Relaxed structures from a DFT study of the reaction H* → H(g) (desorption of a radical) at a surface N adatom on H-covered AlN(0001)-2×2 with N adatoms

They can include metastable forms and reference structures, such as a clean host or a free molecule. Learned potentials proposed many of the starting structures, and made any amorphous part.

A slab (Al48B3F9H15N51), relaxed in r2SCAN+rVV10 with the first 45 atoms held:
126
Lattice="10.7519 0 0 -5.3759 9.3114 0 0 0 25" pbc="T T F"
F 3.006 1.156 6
F 8.248 2.026 6
F -0.502 3.026 6
F -2.37 4.259 6
F 2.872 5.129 6
F 4.874 6.13 6
F 3.006 7.363 6
F -2.504 8.233 6
F -0.502 9.234 6
B 3.584 0 6.457
B -1.792 3.104 6.457
B 3.584 6.208 6.457
H 8.96 0 6.987
H 0.896 1.552 6.987
H 6.272 1.552 6.987
H 3.584 3.104 6.987
H 0.896 4.656 6.987
H 6.272 4.656 6.987
H -1.792 6.208 6.987
H -4.48 7.76 6.987
H 0.896 7.76 6.987
N 3.584 0 7.997
N 8.96 0 7.997
N 0.896 1.552 7.997
N 6.272 1.552 7.997
N -1.792 3.104 7.997
N 3.584 3.104 7.997
N 0.896 4.656 7.997
N 6.272 4.656 7.997
N -1.792 6.208 7.997
N 3.584 6.208 7.997
N -4.48 7.76 7.997
N 0.896 7.76 7.997
Al 1.792 0 8.585
Al 7.168 0 8.585
Al -0.896 1.552 8.585
Al 4.48 1.552 8.585
Al 1.792 3.104 8.585
Al 7.168 3.104 8.585
Al -0.896 4.656 8.585
Al 4.48 4.656 8.585
Al -3.584 6.208 8.585
Al 1.792 6.208 8.585
Al -0.896 7.76 8.585
Al 4.48 7.76 8.585
N 7.172 0.006 10.467
N 9.852 1.545 10.474
N 4.484 1.559 10.463
N 1.796 3.11 10.467
N 7.164 3.097 10.474
N 4.476 4.649 10.474
N -0.892 4.663 10.463
N -3.58 6.214 10.467
N 1.788 6.201 10.474
N -0.9 7.753 10.474
N 4.484 7.766 10.463
N -3.588 9.305 10.474
Al 3.591 0.012 11.084
Al 0.895 1.55 11.066
Al 6.257 1.553 11.103
Al -1.785 3.115 11.084
Al 3.592 3.092 11.103
Al 0.881 4.657 11.103
Al 6.271 4.654 11.066
Al -1.783 6.196 11.103
Al 3.591 6.219 11.084
Al 0.895 7.758 11.066
Al 6.257 7.761 11.103
Al 3.592 9.3 11.103
N 0.897 1.554 12.917
N 6.273 4.658 12.917
N 0.897 7.762 12.917
N 3.598 0.024 12.981
N 6.247 1.552 12.992
N -1.778 3.128 12.981
N 3.596 3.082 12.992
N 0.871 4.655 12.992
N -1.78 6.186 12.992
N 3.598 6.231 12.981
N 6.247 7.759 12.992
N 3.596 9.289 12.992
Al 1.787 0.013 13.542
Al -0.882 1.555 13.542
Al 1.785 3.092 13.548
Al 7.163 3.117 13.542
Al 4.494 4.658 13.542
Al 1.787 6.221 13.542
Al 7.161 6.196 13.548
Al -0.882 7.762 13.542
Al 1.785 9.3 13.548
Al 4.479 1.551 13.713
Al -0.896 4.655 13.713
Al 4.48 7.759 13.713
N 1.776 0.032 15.385
N -0.861 1.554 15.385
N 1.775 3.074 15.39
N 7.152 3.136 15.385
N 4.515 4.658 15.385
N 1.776 6.239 15.385
N 7.151 6.178 15.39
N -0.861 7.762 15.385
N 1.775 9.282 15.39
N 4.481 1.554 15.835
N -0.895 4.657 15.835
N 4.481 7.761 15.835
Al 0.896 1.552 16.018
Al 6.272 4.656 16.018
Al 0.896 7.76 16.018
Al 8.868 0.164 16.148
Al 6.459 1.554 16.148
Al 8.868 2.944 16.148
Al 3.492 3.267 16.148
Al 1.084 4.658 16.148
Al 3.492 6.048 16.148
Al -1.884 6.371 16.148
Al -4.292 7.762 16.148
Al -1.884 9.152 16.148
N 8.066 1.555 17.334
N 2.69 4.659 17.334
N -2.686 7.762 17.334
H 0.892 1.547 17.648
H 6.269 4.65 17.648
H 0.893 7.755 17.648
H 8.066 1.555 18.346
H 2.69 4.659 18.346
H -2.686 7.763 18.346

A slab (Al48B3F9H14N51, net moment 1 μB), relaxed in r2SCAN+rVV10 with the first 45 atoms held:
125
Lattice="10.7519 0 0 -5.3759 9.3114 0 0 0 25" pbc="T T F"
F 3.006 1.156 6
F 8.248 2.026 6
F -0.502 3.026 6
F -2.37 4.259 6
F 2.872 5.129 6
F 4.874 6.13 6
F 3.006 7.363 6
F -2.504 8.233 6
F -0.502 9.234 6
B 3.584 0 6.457
B -1.792 3.104 6.457
B 3.584 6.208 6.457
H 8.96 0 6.987
H 0.896 1.552 6.987
H 6.272 1.552 6.987
H 3.584 3.104 6.987
H 0.896 4.656 6.987
H 6.272 4.656 6.987
H -1.792 6.208 6.987
H -4.48 7.76 6.987
H 0.896 7.76 6.987
N 3.584 0 7.997
N 8.96 0 7.997
N 0.896 1.552 7.997
N 6.272 1.552 7.997
N -1.792 3.104 7.997
N 3.584 3.104 7.997
N 0.896 4.656 7.997
N 6.272 4.656 7.997
N -1.792 6.208 7.997
N 3.584 6.208 7.997
N -4.48 7.76 7.997
N 0.896 7.76 7.997
Al 1.792 0 8.585
Al 7.168 0 8.585
Al -0.896 1.552 8.585
Al 4.48 1.552 8.585
Al 1.792 3.104 8.585
Al 7.168 3.104 8.585
Al -0.896 4.656 8.585
Al 4.48 4.656 8.585
Al -3.584 6.208 8.585
Al 1.792 6.208 8.585
Al -0.896 7.76 8.585
Al 4.48 7.76 8.585
N 7.172 0.006 10.467
N 9.853 1.546 10.473
N 4.484 1.559 10.463
N 1.796 3.111 10.467
N 7.164 3.097 10.473
N 4.476 4.649 10.474
N -0.892 4.663 10.463
N -3.581 6.214 10.467
N 1.788 6.2 10.474
N -0.899 7.753 10.473
N 4.484 7.766 10.463
N -3.588 9.305 10.473
Al 3.591 0.011 11.083
Al 0.896 1.551 11.066
Al 6.258 1.553 11.102
Al -1.786 3.115 11.083
Al 3.592 3.092 11.104
Al 0.882 4.657 11.105
Al 6.27 4.654 11.066
Al -1.784 6.196 11.103
Al 3.591 6.219 11.085
Al 0.896 7.757 11.066
Al 6.258 7.761 11.102
Al 3.593 9.3 11.102
N 0.898 1.556 12.918
N 6.271 4.658 12.918
N 0.899 7.76 12.918
N 3.599 0.022 12.979
N 6.247 1.55 12.99
N -1.78 3.128 12.979
N 3.597 3.081 12.994
N 0.87 4.655 12.994
N -1.781 6.185 12.99
N 3.598 6.232 12.984
N 6.247 7.76 12.99
N 3.597 9.291 12.99
Al 1.789 0.014 13.541
Al -0.882 1.556 13.542
Al 7.162 3.116 13.542
Al 4.492 4.658 13.546
Al 1.788 6.219 13.546
Al 7.16 6.197 13.548
Al -0.882 7.761 13.542
Al 1.787 9.299 13.548
Al 1.786 3.094 13.552
Al 4.481 1.548 13.71
Al -0.9 4.655 13.71
Al 4.481 7.762 13.71
N 1.779 0.033 15.383
N -0.861 1.557 15.383
N 1.775 3.074 15.397
N 7.149 3.134 15.383
N 4.516 4.658 15.392
N 1.776 6.24 15.392
N 7.148 6.18 15.388
N -0.861 7.759 15.383
N 1.778 9.28 15.388
N 4.486 1.545 15.83
N -0.905 4.657 15.829
N 4.486 7.77 15.829
Al 0.894 1.548 16.024
Al 6.276 4.656 16.024
Al 0.894 7.763 16.024
Al 8.869 0.167 16.148
Al 6.462 1.551 16.148
Al 8.864 2.944 16.148
Al -1.888 6.372 16.148
Al -4.29 7.765 16.148
Al -1.883 9.148 16.148
Al 3.506 3.243 16.15
Al 1.056 4.658 16.15
Al 3.506 6.072 16.15
N 8.066 1.555 17.332
N 2.69 4.658 17.276
N -2.686 7.762 17.332
H 0.881 1.527 17.65
H 6.291 4.65 17.651
H 0.882 7.774 17.651
H 8.066 1.555 18.345
H -2.686 7.763 18.345
